Relaxed crystal structures

Hf5Cu3 (P4/mmm), relaxed in r2SCAN:
{"group": "P4/mmm", "cell": {"a": 3.162, "c": 14.477}, "sites": [["Hf", "1a", 0, 0, 0], ["Hf", "2g", 0, 0, 0.2355], ["Hf", "2h", 0.5, 0.5, 0.3799], ["Cu", "1b", 0, 0, 0.5], ["Cu", "2h", 0.5, 0.5, 0.1124]]}

V3Ni7 (C2/m), relaxed in r2SCAN:
{"group": "C2/m", "cell": {"a": 12.798, "b": 3.506, "c": 5.043, "beta": 100.59}, "sites": [["V", "2a", 0, 0, 0], ["V", "4i", 0.2013, 0, 0.6131], ["Ni", "2c", 0, 0, 0.5], ["Ni", "4i", 0.1976, 0, 0.1001], ["Ni", "4i", 0.4027, 0, 0.7026], ["Ni", "4i", 0.4026, 0, 0.2022]]}

V3Ni7 (C2/m), relaxed in r2SCAN:
{"group": "C2/m", "cell": {"a": 7.967, "b": 3.474, "c": 7.981, "beta": 90.71}, "sites": [["V", "2a", 0, 0, 0], ["V", "4i", 0.8953, 0, 0.3054], ["Ni", "4i", 0.8009, 0, 0.5976], ["Ni", "4i", 0.7004, 0, 0.8984], ["Ni", "4i", 0.5978, 0, 0.204], ["Ni", "2d", 0.5, 0, 0.5]]}
